Relaxed structures from a DFT study of a Si vacancy near the interface of SiO2 on Si(110)

They can include metastable forms and reference structures, such as a clean host or a free molecule. Learned potentials proposed many of the starting structures, and made any amorphous part.

A periodic cell (H6O73Si151, charge +1, net moment 1 μB), relaxed in r2SCAN:
230
Lattice="10.8886 0 0 0 11.5491 0 -0.1241 0.8352 31.0585" pbc="T T T"
Si 1.506 0.321 0.631
Si 1.527 4.094 0.552
Si 7.968 6.095 0.644
Si 7.931 2.166 0.671
Si 2.873 6.046 0.698
Si 1.448 7.901 0.688
Si 2.731 9.874 0.728
Si 2.913 2.201 0.792
Si 8.074 9.933 0.819
Si 6.635 0.215 0.864
Si 6.683 4.144 0.867
Si 6.689 8.043 0.869
Si 0.017 0.303 2.517
Si 9.503 2.204 2.502
Si 0.031 4.117 2.459
Si 9.525 6.047 2.465
Si 0.005 7.962 2.57
Si 9.549 9.911 2.637
Si 4.077 6.04 2.721
Si 3.999 9.893 2.72
Si 5.358 0.256 2.799
Si 4.063 2.212 2.812
Si 5.415 4.122 2.806
Si 5.384 7.998 2.792
Si 1.296 0.291 4.531
Si 8.193 2.198 4.548
Si 1.289 4.125 4.499
Si 8.192 6.046 4.474
Si 6.827 0.273 4.615
Si 2.645 2.209 4.64
Si 6.843 4.123 4.627
Si 2.661 6.039 4.583
Si 1.313 7.968 4.551
Si 6.827 7.975 4.618
Si 2.644 9.908 4.61
Si 8.189 9.899 4.576
Si 9.504 6.052 6.441
Si 5.443 0.288 6.519
Si 10.857 0.281 6.487
Si 4.064 2.205 6.517
Si 5.447 4.117 6.52
Si 10.851 4.123 6.459
Si 4.065 6.037 6.489
Si -0.022 7.965 6.488
Si 5.422 7.974 6.515
Si 4.059 9.915 6.506
Si 9.518 9.899 6.51
Si 9.501 2.199 6.562
Si 1.325 0.294 8.412
Si 2.704 2.201 8.43
Si 1.329 4.113 8.383
Si 6.801 4.122 8.442
Si 2.711 6.031 8.415
Si 8.145 6.054 8.373
Si 1.354 7.971 8.41
Si 6.787 7.978 8.427
Si 2.695 9.903 8.436
Si 8.146 9.9 8.418
Si 6.795 0.282 8.451
Si 8.16 2.199 8.591
Si -0.018 4.131 10.337
Si 5.436 4.099 10.342
Si 4.079 6.068 10.339
Si 9.515 6.063 10.283
Si -0.006 7.978 10.33
Si 9.515 9.901 10.327
Si 5.418 11.82 10.342
Si -0.027 0.28 10.367
Si 4.054 2.193 10.351
Si 5.441 7.977 10.352
Si 4.058 9.892 10.357
Si 9.512 2.224 10.647
Si 2.679 2.203 12.248
Si 1.374 4.169 12.216
Si 2.728 6.074 12.243
Si 8.177 6.063 12.214
Si 8.175 9.891 12.25
Si 1.365 11.796 12.244
Si 6.73 4.246 12.269
Si 1.336 7.984 12.269
Si 6.765 7.995 12.291
Si 2.72 9.878 12.287
Si 6.727 11.729 12.266
Si 9.46 2.227 13.694
Si 4.058 2.175 14.136
Si -0.048 4.118 14.069
Si 4.087 6.09 14.143
Si 9.507 6.075 14.137
Si 10.83 11.851 14.098
Si 5.406 4.096 14.184
Si -0.016 7.987 14.2
Si 5.425 7.998 14.236
Si 4.019 9.893 14.247
Si 9.502 9.904 14.181
Si 5.398 11.809 14.175
Si 8.222 2.214 15.784
Si 1.429 4.095 15.924
Si 2.694 6.054 16.022
Si 8.06 6.061 15.983
Si 6.799 11.878 16.039
Si 2.756 2.17 16.073
Si 6.795 4.091 16.057
Si 8.071 9.916 16.053
Si 1.277 11.881 16.066
Si 1.287 7.97 16.165
Si 6.702 7.999 16.212
Si 2.626 9.914 16.17
Si 9.618 2.344 17.785
Si 0.157 4.207 17.83
Si 9.482 5.947 17.803
Si 4.11 2.184 18.017
Si 5.453 4.106 18.019
Si 4.012 5.972 17.964
Si 10.659 7.963 18.002
Si 9.403 9.966 17.956
Si 5.469 11.814 17.99
Si 10.811 11.833 18.01
Si 3.969 10.007 18.146
Si 5.245 7.947 18.157
O 8.487 2.771 18.916
O 8.568 5.516 19.113
H 3.213 2.187 19.211
O 0.974 4.332 19.27
O 3.087 5.904 19.318
O 8.524 10.084 19.348
O 6.422 11.7 19.323
O 6.346 4.149 19.414
O 0.836 11.645 19.368
O 3.12 10.351 19.526
O 6.041 7.668 19.587
Si 7.947 4.117 19.661
Si 1.875 5.316 20.206
Si 0.265 7.93 20.285
Si 1.742 10.695 20.333
Si 7.421 10.838 20.258
O 1.056 9.281 20.699
O 1.018 6.567 20.761
H 9.836 7.965 20.943
Si 6.074 8.177 21.121
O 6.642 9.693 21.09
O 8.397 4.011 21.188
O 8.084 11.88 21.296
O 2.439 4.494 21.46
O 1.905 11.468 21.726
O 4.592 8.225 21.786
O 6.942 7.185 22.078
O 4.908 3.964 22.32
O 3.06 2.089 22.367
Si 3.317 3.676 22.519
Si 8.736 4.568 22.659
O 9.162 6.139 22.713
Si 7.68 0.824 22.787
O 6.568 1.989 22.754
Si 2.05 0.969 22.948
Si 8.085 7.236 23.25
Si 6.055 3.404 23.333
O 9.961 3.725 23.264
O 0.677 1.675 23.432
Si 4.422 8.331 23.398
O 8.396 8.832 23.425
O 7.343 4.372 23.481
O 8.995 1.296 23.567
O 7.014 11.143 23.562
O 3.178 9.267 23.774
Si 10.189 2.289 23.981
O 4.105 6.853 24.002
O 5.803 8.912 24.03
O 2.92 4.043 24.055
Si 7.22 9.688 24.187
O 2.662 11.763 24.245
O 0.765 10.067 24.64
H 0.338 9.21 24.703
O 5.344 3.284 24.794
O 7.846 6.799 24.812
Si 2.365 10.256 24.77
Si 3.897 3.791 25.336
Si 3.605 6.688 25.539
O 10.115 2.515 25.591
O 2.001 6.948 25.645
O 7.596 9.895 25.746
O 10.288 7.148 25.924
O 9.074 4.865 26.146
O 4.002 5.222 26.097
Si 8.811 6.458 26.074
O 3.282 2.669 26.308
O 2.862 10.018 26.299
H 6.702 12.24 26.266
O 4.367 7.836 26.373
Si 0.806 7.024 26.729
Si 9.47 3.422 26.766
Si 6.783 10.871 26.774
O 5.315 10.266 26.968
Si 4.073 9.269 27.069
O 8.12 7.029 27.418
O 8.14 2.788 27.452
O 1.392 1.295 27.595
Si 2.669 2.271 27.737
O 0.879 5.748 27.69
O 1.018 8.294 27.693
O 10.493 3.564 28.017
O 7.494 10.858 28.228
O 9.879 12.019 28.366
O 2.196 3.621 28.508
O 9.697 9.414 28.525
O 3.76 1.481 28.642
Si 0.809 4.448 28.62
O 3.858 8.89 28.634
Si 7.472 3.353 28.815
O 7.404 4.952 28.753
Si 7.421 6.553 28.789
Si 0.556 12.114 28.765
O 5.948 2.844 28.905
O 5.908 7.133 28.879
Si 0.373 9.17 28.868
O 1.127 10.605 28.945
Si 8.941 10.799 28.894
Si 4.759 7.99 29.64
Si 4.813 2.054 29.722
O 8.322 2.915 30.143
O 8.296 7.006 30.095
O 0.684 1.327 30.196
O 0.572 4.852 30.173
O 0.495 8.496 30.333
O 3.765 6.994 30.451
O 8.846 10.889 30.503
O 5.526 0.889 30.589
O 4.009 3.032 30.732
O 5.512 8.993 30.66
H 3.555 10.713 30.65
H 5.586 5.029 30.806

A periodic cell (H6O73Si151), relaxed in r2SCAN:
230
Lattice="10.8886 0 0 0 11.5491 0 -0.1241 0.8352 31.0585" pbc="T T T"
Si 1.532 4.153 0.538
Si 1.508 0.369 0.626
Si 7.944 2.216 0.631
Si 7.978 6.142 0.648
Si 2.877 6.105 0.693
Si 1.446 7.953 0.698
Si 2.732 9.924 0.733
Si 2.916 2.254 0.773
Si 8.082 9.982 0.832
Si 6.645 0.268 0.854
Si 6.689 4.193 0.853
Si 6.702 8.093 0.881
Si 9.522 2.272 2.426
Si 0.047 4.194 2.448
Si 0.028 0.367 2.512
Si 9.525 6.119 2.473
Si 0.013 8.027 2.584
Si 4.083 6.116 2.711
Si 4 9.951 2.724
Si 9.557 9.978 2.655
Si 5.357 0.311 2.78
Si 4.07 2.274 2.79
Si 5.409 4.194 2.781
Si 5.397 8.067 2.802
Si 8.176 2.277 4.417
Si 1.317 0.364 4.524
Si 1.323 4.212 4.484
Si 8.182 6.134 4.483
Si 6.823 0.341 4.595
Si 2.665 2.28 4.623
Si 6.839 4.203 4.595
Si 2.698 6.132 4.59
Si 1.318 8.038 4.566
Si 6.819 8.078 4.648
Si 2.649 9.976 4.621
Si 8.201 9.982 4.606
Si 9.493 2.281 6.358
Si -0.023 4.201 6.417
Si 9.509 6.126 6.437
Si 5.45 0.338 6.518
Si 10.861 0.382 6.465
Si 4.08 2.27 6.499
Si 5.458 4.191 6.5
Si 4.127 6.155 6.494
Si -0.017 8.044 6.505
Si 9.544 9.988 6.547
Si 5.454 8.123 6.588
Si 3.985 10.033 6.574
Si 8.186 2.246 8.318
Si 1.384 4.242 8.326
Si 6.835 0.314 8.432
Si 2.689 2.284 8.389
Si 6.804 4.165 8.417
Si 8.143 6.109 8.367
Si 2.748 6.151 8.389
Si 1.355 8.063 8.429
Si 1.093 0.565 8.533
Si 6.883 8.105 8.501
Si 2.548 10.097 8.52
Si 8.344 10.044 8.579
Si 9.791 2.06 10.023
Si 0.003 4.131 10.222
Si 4.028 2.168 10.315
Si 5.426 4.085 10.322
Si 4.1 6.045 10.313
Si 9.508 6.056 10.274
Si 5.431 11.815 10.323
Si 0.025 7.958 10.371
Si 5.433 7.992 10.356
Si 4.033 9.91 10.352
Si 9.831 10.046 10.596
Si 8.331 2.05 12.026
Si 2.499 1.967 12.108
Si 1.038 11.485 12.065
Si 1.329 4.021 12.164
Si 6.884 3.996 12.158
Si 2.736 5.922 12.225
Si 8.152 5.986 12.189
Si 6.846 11.758 12.202
Si 1.378 7.835 12.287
Si 6.804 7.934 12.273
Si 2.673 9.794 12.275
Si 8.203 9.832 12.285
Si 3.988 2.034 14.015
Si 9.541 2.09 14.045
Si 5.426 3.942 14.054
Si -0.019 4.033 14.096
Si 4.135 5.945 14.102
Si 9.501 5.97 14.113
Si 5.431 11.744 14.1
Si -0.013 7.88 14.203
Si 5.419 7.908 14.195
Si 4.041 9.828 14.212
Si 9.477 9.784 14.248
Si -0.043 11.688 14.151
Si 1.469 4.016 15.927
Si 2.776 2.068 16.017
Si 8.214 2.106 15.98
Si 6.759 3.972 16.006
Si 8.043 5.947 15.958
Si 2.75 5.961 16.001
Si 6.77 11.774 16.032
Si 8.043 9.81 16.1
Si 1.335 11.754 16.072
Si 1.327 7.869 16.15
Si 6.682 7.89 16.195
Si 2.684 9.813 16.175
Si 0.173 4.116 17.823
Si 9.489 5.853 17.773
Si 9.638 2.25 17.891
Si 4.111 2.093 17.976
Si 5.454 4.014 17.984
Si 4.033 5.891 17.96
Si 10.677 7.876 17.983
Si 9.417 9.888 17.971
Si -0.043 11.745 18.008
Si 5.463 11.719 17.987
Si 5.268 7.853 18.164
Si 3.991 9.901 18.17
H 3.178 2.107 19.143
O 8.609 2.683 19.112
O 8.593 5.436 19.103
O 0.971 4.268 19.277
O 3.083 5.844 19.302
O 6.469 11.643 19.291
O 6.38 4.034 19.358
O 8.587 10.038 19.397
O 0.867 11.551 19.369
O 6.082 7.602 19.596
O 3.135 10.232 19.555
Si 7.963 4.058 19.688
Si 1.879 5.256 20.194
Si 0.267 7.858 20.273
Si 1.757 10.607 20.346
Si 7.45 10.799 20.256
O 1.044 9.209 20.727
O 1.025 6.502 20.769
H 9.833 7.881 20.924
Si 6.1 8.14 21.116
O 6.655 9.659 21.087
O 8.288 4.067 21.247
O 8.078 11.856 21.306
O 2.463 4.444 21.449
O 1.923 11.415 21.728
O 4.619 8.187 21.788
O 6.969 7.164 22.093
O 4.93 3.942 22.344
O 3.083 2.051 22.37
Si 3.337 3.641 22.517
Si 8.722 4.567 22.703
Si 7.689 0.805 22.796
O 6.595 1.986 22.788
O 9.182 6.128 22.778
Si 2.059 0.935 22.934
O 9.957 3.69 23.234
Si 8.102 7.239 23.268
O 0.688 1.653 23.416
Si 6.071 3.394 23.372
Si 4.445 8.31 23.395
O 8.414 8.836 23.426
O 9.012 1.252 23.582
O 7.356 4.36 23.573
O 7.002 11.132 23.568
O 3.204 9.254 23.764
Si 10.199 2.266 23.97
O 2.923 4.022 24.047
O 4.119 6.841 24.014
O 5.822 8.889 24.036
Si 7.231 9.68 24.191
O 2.659 11.741 24.246
H 0.358 9.159 24.642
O 0.775 10.022 24.62
O 5.337 3.268 24.822
O 7.842 6.829 24.835
Si 2.372 10.23 24.756
Si 3.885 3.785 25.339
Si 3.61 6.691 25.549
O 10.125 2.531 25.578
O 2.01 6.981 25.647
O 7.615 9.895 25.748
O 10.299 7.189 25.919
O 9.107 4.898 26.135
O 3.98 5.217 26.101
Si 8.827 6.489 26.08
O 3.261 2.667 26.308
O 2.859 10 26.29
H 6.74 12.248 26.261
O 4.379 7.83 26.389
Si 9.477 3.445 26.748
Si 0.813 7.049 26.729
Si 6.797 10.877 26.765
O 5.317 10.286 26.917
Si 4.087 9.278 27.058
O 8.128 2.828 27.412
O 8.147 7.061 27.428
O 1.375 1.309 27.592
Si 2.654 2.279 27.74
O 0.878 5.75 27.657
O 1.023 8.298 27.721
O 10.487 3.578 28.013
O 7.483 10.854 28.231
O 9.863 12.035 28.362
O 2.186 3.634 28.505
O 9.693 9.431 28.523
O 3.746 1.494 28.645
Si 0.804 4.467 28.612
O 3.884 8.941 28.631
O 7.382 4.99 28.72
Si 7.45 3.39 28.773
Si 7.43 6.589 28.792
Si 0.54 12.134 28.767
O 5.925 2.878 28.852
O 5.926 7.19 28.881
Si 0.366 9.191 28.879
O 1.117 10.627 28.94
Si 8.932 10.812 28.899
Si 4.777 8.043 29.647
Si 4.81 2.091 29.705
O 8.301 2.947 30.093
O 8.311 7.027 30.096
O 0.671 1.355 30.19
O 0.574 4.899 30.155
O 3.772 7.05 30.445
O 0.478 8.537 30.351
O 8.849 10.91 30.506
O 5.545 0.939 30.569
O 4.011 3.078 30.708
O 5.523 9.046 30.669
H 3.559 10.759 30.657
H 5.607 5.088 30.779

A periodic cell (H6O73Si151, charge -2), relaxed in r2SCAN:
230
Lattice="10.8886 0 0 0 11.5491 0 -0.1241 0.8352 31.0585" pbc="T T T"
Si 1.485 4.097 0.583
Si 1.461 0.324 0.671
Si 7.896 2.166 0.688
Si 2.83 6.051 0.723
Si 7.923 6.092 0.672
Si 1.399 7.903 0.712
Si 2.873 2.202 0.817
Si 2.685 9.876 0.765
Si 8.032 9.934 0.843
Si 6.592 0.217 0.874
Si 6.635 4.14 0.879
Si 6.645 8.043 0.896
Si 9.447 2.209 2.524
Si 10.871 4.119 2.49
Si 9.468 6.047 2.495
Si 10.852 0.31 2.552
Si 10.835 7.965 2.583
Si 4.024 6.043 2.746
Si 9.492 9.916 2.665
Si 5.313 0.26 2.804
Si 4.014 2.215 2.836
Si 5.366 4.126 2.817
Si 5.336 8.001 2.816
Si 3.95 9.898 2.754
Si 1.227 4.125 4.547
Si 8.135 6.05 4.513
Si 1.233 0.299 4.582
Si 6.769 0.285 4.629
Si 8.148 2.205 4.58
Si 6.784 4.124 4.643
Si 2.598 6.046 4.606
Si 1.25 7.972 4.565
Si 2.58 9.912 4.638
Si 8.129 9.907 4.61
Si 2.591 2.214 4.665
Si 6.762 7.98 4.659
Si 5.371 0.289 6.524
Si 10.792 0.309 6.548
Si 5.376 4.131 6.527
Si 10.791 4.108 6.518
Si 3.983 6.034 6.521
Si 9.461 6.051 6.475
Si 10.814 7.976 6.508
Si 3.976 9.932 6.544
Si 9.47 9.91 6.538
Si 3.991 2.212 6.553
Si 9.403 2.206 6.624
Si 5.345 7.981 6.561
Si 6.746 0.306 8.421
Si 6.748 4.104 8.418
Si 8.104 6.041 8.406
Si 1.328 7.984 8.412
Si 6.761 7.98 8.446
Si 8.104 9.92 8.448
Si 1.184 0.345 8.542
Si 2.628 2.212 8.478
Si 1.191 4.085 8.514
Si 2.616 6.011 8.452
Si 2.61 9.96 8.484
Si 8.114 2.205 8.673
Si 4.067 2.201 10.343
Si 5.427 4.138 10.343
Si 4.058 6.052 10.319
Si 9.528 6.057 10.304
Si -0.019 7.981 10.325
Si 9.523 9.905 10.343
Si 5.427 11.814 10.349
Si 5.406 7.98 10.362
Si 4.053 9.909 10.351
Si 10.632 0.426 10.507
Si 10.642 3.984 10.466
Si 8.869 2.202 11.282
Si 7.045 3.979 12.049
Si 7.029 0.419 12.07
Si 2.684 2.206 12.236
Si 1.345 4.157 12.201
Si 2.723 6.057 12.231
Si 8.145 6.056 12.19
Si 8.145 9.903 12.228
Si 1.341 11.807 12.239
Si 1.364 7.983 12.251
Si 6.802 7.987 12.276
Si 2.72 9.905 12.276
Si 9.579 2.195 13.778
Si 5.584 4.053 13.99
Si 5.577 11.863 13.997
Si 4.161 2.178 14.067
Si 0.019 4.104 14.126
Si 4.195 6.019 14.066
Si 9.541 6.051 14.095
Si 9.537 9.908 14.146
Si 0.004 7.98 14.171
Si 5.45 7.991 14.196
Si 4.14 9.946 14.168
Si 0.02 11.842 14.168
Si 8.312 2.201 15.808
Si 1.536 4.096 15.925
Si 2.861 2.159 16.02
Si 6.862 4.071 15.965
Si 2.806 6.04 15.963
Si 8.117 6.053 15.962
Si 8.122 9.912 16.033
Si 6.853 11.879 15.973
Si 1.395 7.966 16.089
Si 2.755 9.915 16.124
Si 1.395 11.851 16.084
Si 6.748 7.992 16.177
Si 9.687 2.334 17.782
Si 0.236 4.187 17.801
Si 9.568 5.939 17.761
Si 5.538 4.104 17.93
Si 4.088 5.961 17.914
Si 10.756 7.966 17.938
Si 9.479 9.968 17.921
Si 5.536 11.799 17.933
Si 4.2 2.182 17.97
Si 0.008 11.836 17.995
Si 5.31 7.936 18.132
Si 4.041 9.993 18.126
O 8.623 2.762 18.992
O 8.704 5.515 19.124
H 3.307 2.201 19.17
O 6.443 4.166 19.33
O 1.002 4.318 19.283
O 3.161 5.855 19.282
O 6.509 11.681 19.272
O 8.629 10.076 19.355
O 0.869 11.645 19.402
O 3.169 10.342 19.514
Si 8.03 4.129 19.631
O 6.099 7.645 19.586
Si 1.934 5.311 20.162
Si 0.336 7.924 20.219
Si 7.492 10.825 20.214
Si 1.793 10.681 20.317
O 1.107 6.578 20.733
O 1.108 9.27 20.708
H 9.909 7.93 20.891
Si 6.124 8.18 21.097
O 6.709 9.688 21.074
O 8.356 4.054 21.204
O 8.109 11.873 21.292
O 2.483 4.505 21.449
O 1.956 11.445 21.736
O 4.645 8.241 21.785
O 6.97 7.191 22.093
O 4.936 3.956 22.334
O 3.073 2.091 22.376
Si 3.339 3.679 22.503
Si 8.739 4.566 22.666
Si 7.697 0.808 22.773
O 6.584 1.974 22.777
O 9.182 6.132 22.765
Si 2.067 0.961 22.938
Si 6.074 3.391 23.349
O 9.967 3.706 23.251
Si 8.1 7.236 23.265
O 0.689 1.661 23.441
Si 4.455 8.333 23.388
O 7.365 4.351 23.526
O 8.427 8.828 23.453
O 9.007 1.273 23.575
O 7.027 11.132 23.557
O 3.217 9.279 23.77
Si 10.195 2.277 23.978
O 2.931 4.051 24.041
O 4.103 6.861 23.995
O 5.828 8.9 24.053
Si 7.241 9.685 24.195
O 2.675 11.771 24.254
H 0.397 9.172 24.546
O 0.79 10.043 24.62
O 5.342 3.272 24.806
O 7.827 6.806 24.829
Si 2.388 10.257 24.757
Si 3.89 3.789 25.328
Si 3.591 6.689 25.528
O 10.1 2.522 25.589
O 1.985 6.948 25.641
O 7.611 9.909 25.754
O 10.268 7.142 25.933
O 3.992 5.223 26.086
Si 8.787 6.46 26.091
O 9.05 4.866 26.155
O 3.253 2.676 26.298
O 2.867 10.02 26.293
H 6.676 12.236 26.263
O 4.351 7.829 26.371
Si 0.79 7.03 26.731
Si 9.448 3.422 26.771
Si 6.779 10.871 26.779
O 5.319 10.245 26.964
Si 4.067 9.261 27.073
O 8.096 7.034 27.433
O 8.119 2.787 27.457
O 1.363 1.308 27.599
Si 2.645 2.28 27.734
O 0.864 5.755 27.691
O 1.001 8.305 27.686
O 10.477 3.574 28.015
O 7.482 10.872 28.231
O 9.859 12.026 28.385
O 2.177 3.635 28.494
O 9.681 9.427 28.521
O 3.742 1.488 28.624
Si 0.79 4.457 28.632
O 3.839 8.888 28.632
O 7.375 4.953 28.727
Si 7.439 3.355 28.822
Si 7.386 6.553 28.806
Si 0.539 12.123 28.782
O 5.908 2.857 28.896
O 5.868 7.127 28.879
Si 0.357 9.179 28.871
O 1.113 10.612 28.926
Si 8.922 10.805 28.916
Si 4.779 2.061 29.727
Si 4.726 7.987 29.659
O 8.283 2.919 30.144
O 8.254 7.001 30.109
O 0.669 1.329 30.206
O 0.55 4.857 30.176
O 0.476 8.503 30.326
O 3.716 7.003 30.456
O 8.812 10.876 30.517
O 5.502 0.893 30.572
O 3.953 3.024 30.726
O 5.488 8.994 30.66
H 3.495 10.718 30.673
H 5.564 5.025 30.792

A periodic cell (H6O73Si151, charge -4), relaxed in r2SCAN:
230
Lattice="10.8886 0 0 0 11.5491 0 -0.1241 0.8352 31.0585" pbc="T T T"
Si 1.516 4.103 0.575
Si 1.498 0.325 0.666
Si 7.952 2.166 0.659
Si 2.868 6.051 0.727
Si 7.965 6.085 0.67
Si 1.438 7.904 0.718
Si 2.905 2.211 0.814
Si 2.726 9.877 0.766
Si 6.633 0.229 0.875
Si 6.684 4.131 0.891
Si 6.687 8.038 0.898
Si 8.066 9.934 0.853
Si 0.01 0.313 2.538
Si 9.492 2.211 2.471
Si 0.027 4.119 2.474
Si 9.514 6.043 2.488
Si -0.007 7.964 2.59
Si 4.069 6.041 2.744
Si 9.54 9.919 2.663
Si 5.358 0.261 2.81
Si 4.054 2.216 2.83
Si 5.413 4.124 2.831
Si 5.384 7.996 2.816
Si 3.997 9.893 2.752
Si 8.208 2.198 4.526
Si 1.274 4.128 4.535
Si 8.188 6.043 4.513
Si 1.283 0.294 4.567
Si 6.821 0.287 4.637
Si 2.651 6.045 4.611
Si 1.295 7.972 4.582
Si 6.831 7.975 4.646
Si 2.636 9.909 4.641
Si 8.182 9.91 4.608
Si 2.639 2.212 4.668
Si 6.84 4.114 4.659
Si 10.847 0.297 6.525
Si 9.46 2.201 6.543
Si 10.842 4.114 6.498
Si 4.059 6.043 6.519
Si 9.493 6.048 6.49
Si 5.425 7.975 6.542
Si 10.848 7.973 6.525
Si 4.058 9.911 6.537
Si 9.504 9.909 6.549
Si 5.44 0.288 6.559
Si 4.056 2.208 6.554
Si 5.445 4.122 6.566
Si 1.317 4.122 8.443
Si 2.697 6.041 8.445
Si 8.125 6.041 8.425
Si 1.347 7.979 8.442
Si 1.319 0.288 8.465
Si 6.786 0.312 8.497
Si 2.698 2.205 8.473
Si 6.787 4.096 8.498
Si 6.778 7.979 8.471
Si 2.699 9.917 8.47
Si 8.128 9.917 8.465
Si 8.203 2.205 8.562
Si 10.785 4.039 10.334
Si 9.504 6.03 10.346
Si 10.785 0.368 10.359
Si 4.095 2.201 10.374
Si 4.091 6.022 10.355
Si 5.411 7.978 10.397
Si 10.841 7.977 10.354
Si 4.088 9.93 10.385
Si 9.509 9.927 10.378
Si 5.484 0.289 10.468
Si 5.486 4.112 10.468
Si 9.281 2.209 10.729
Si 1.309 4.133 12.226
Si 2.692 6.044 12.247
Si 8.066 5.969 12.223
Si 7.021 0.586 12.268
Si 2.672 2.2 12.253
Si 7.031 3.809 12.26
Si 1.342 7.98 12.272
Si 6.831 7.991 12.288
Si 2.688 9.915 12.29
Si 8.074 9.99 12.254
Si 1.305 11.823 12.255
Si 9.268 2.192 13.642
Si 4.103 2.179 14.123
Si 10.771 4.014 14.1
Si 5.473 4.097 14.052
Si 4.113 6.038 14.127
Si 9.503 6.029 14.091
Si 9.5 9.922 14.137
Si 5.477 11.824 14.059
Si 10.768 11.925 14.136
Si -0.054 7.976 14.184
Si 5.407 7.993 14.188
Si 4.064 9.93 14.217
Si 8.264 2.198 15.83
Si 1.428 4.099 15.906
Si 2.756 2.164 16.038
Si 6.794 4.064 16.005
Si 8.066 6.038 15.963
Si 2.705 6.051 16.003
Si 8.069 9.919 16.026
Si 6.788 11.882 16.019
Si 1.306 7.967 16.128
Si 2.659 9.909 16.147
Si 1.292 11.855 16.056
Si 6.707 7.989 16.169
Si 9.61 2.329 17.811
Si 0.166 4.183 17.812
Si 9.493 5.931 17.782
Si 4.027 5.969 17.928
Si 9.409 9.973 17.92
Si 4.115 2.183 17.978
Si 5.468 4.103 17.956
Si 10.665 7.966 17.963
Si -0.057 11.836 17.993
Si 5.459 11.799 17.963
Si 5.268 7.938 18.115
Si 3.977 9.982 18.127
O 8.564 2.748 19.051
O 8.612 5.51 19.143
H 3.246 2.2 19.199
O 0.966 4.329 19.29
O 3.123 5.894 19.324
O 6.392 11.695 19.347
O 6.358 4.144 19.38
O 8.54 10.092 19.35
O 0.815 11.625 19.407
O 3.105 10.284 19.543
Si 7.95 4.12 19.646
O 6.083 7.661 19.576
Si 1.886 5.324 20.169
Si 0.267 7.919 20.231
Si 7.423 10.837 20.224
Si 1.73 10.658 20.317
O 1.046 6.577 20.762
O 1.018 9.271 20.768
H 9.847 7.918 20.926
Si 6.112 8.177 21.083
O 6.679 9.691 21.117
O 8.286 4.061 21.227
O 8.078 11.87 21.304
O 2.446 4.514 21.464
O 1.907 11.434 21.744
O 4.637 8.215 21.788
O 6.967 7.192 22.087
O 4.917 3.963 22.347
O 3.057 2.094 22.373
Si 3.316 3.687 22.5
Si 8.711 4.569 22.668
Si 7.677 0.811 22.779
O 6.569 1.981 22.794
O 9.175 6.127 22.774
Si 2.053 0.961 22.926
O 9.946 3.702 23.236
Si 8.1 7.245 23.252
O 0.674 1.654 23.442
Si 6.059 3.4 23.357
Si 4.466 8.323 23.386
O 8.432 8.84 23.434
O 8.995 1.266 23.581
O 7.35 4.357 23.556
O 7.012 11.141 23.581
O 3.245 9.293 23.767
H 0.429 9.583 23.912
Si 10.181 2.281 23.969
O 2.917 4.044 24.048
O 4.112 6.858 24.004
O 5.837 8.889 24.056
Si 7.245 9.684 24.188
O 2.661 11.765 24.242
O 0.828 9.872 24.736
O 5.331 3.271 24.814
O 7.823 6.828 24.82
Si 2.405 10.249 24.762
Si 3.881 3.787 25.332
Si 3.588 6.687 25.531
O 10.106 2.533 25.579
O 1.986 6.932 25.624
O 7.631 9.896 25.747
O 10.262 7.144 25.931
O 9.043 4.873 26.132
O 3.991 5.221 26.09
Si 8.786 6.471 26.079
O 3.256 2.667 26.301
O 2.884 10.051 26.3
H 6.714 12.226 26.275
O 4.335 7.834 26.377
Si 0.79 7.047 26.707
Si 9.45 3.437 26.756
Si 6.806 10.855 26.778
O 5.338 10.24 26.945
Si 4.075 9.272 27.077
O 8.118 2.79 27.422
O 8.094 7.039 27.422
O 1.365 1.309 27.591
Si 2.646 2.278 27.738
O 0.866 5.767 27.672
O 1.029 8.307 27.676
O 10.475 3.594 28.001
O 7.504 10.839 28.23
O 9.873 12.013 28.379
O 2.177 3.642 28.476
O 9.71 9.413 28.523
O 3.737 1.483 28.633
Si 0.795 4.475 28.619
O 3.865 8.913 28.638
O 7.36 4.952 28.688
O 5.901 2.848 28.847
Si 7.429 3.353 28.788
Si 7.391 6.55 28.796
Si 0.552 12.118 28.78
O 5.879 7.137 28.862
Si 0.389 9.172 28.869
O 1.135 10.611 28.911
Si 8.945 10.787 28.92
Si 4.794 2.063 29.722
Si 4.752 8 29.661
O 8.28 2.908 30.092
O 8.27 6.983 30.092
O 0.695 1.326 30.198
O 0.573 4.872 30.164
O 0.52 8.5 30.322
O 3.741 7.013 30.445
O 8.838 10.868 30.515
O 5.537 0.91 30.567
O 3.978 3.041 30.708
O 5.532 8.997 30.653
H 3.527 10.712 30.665
H 5.612 5.028 30.804
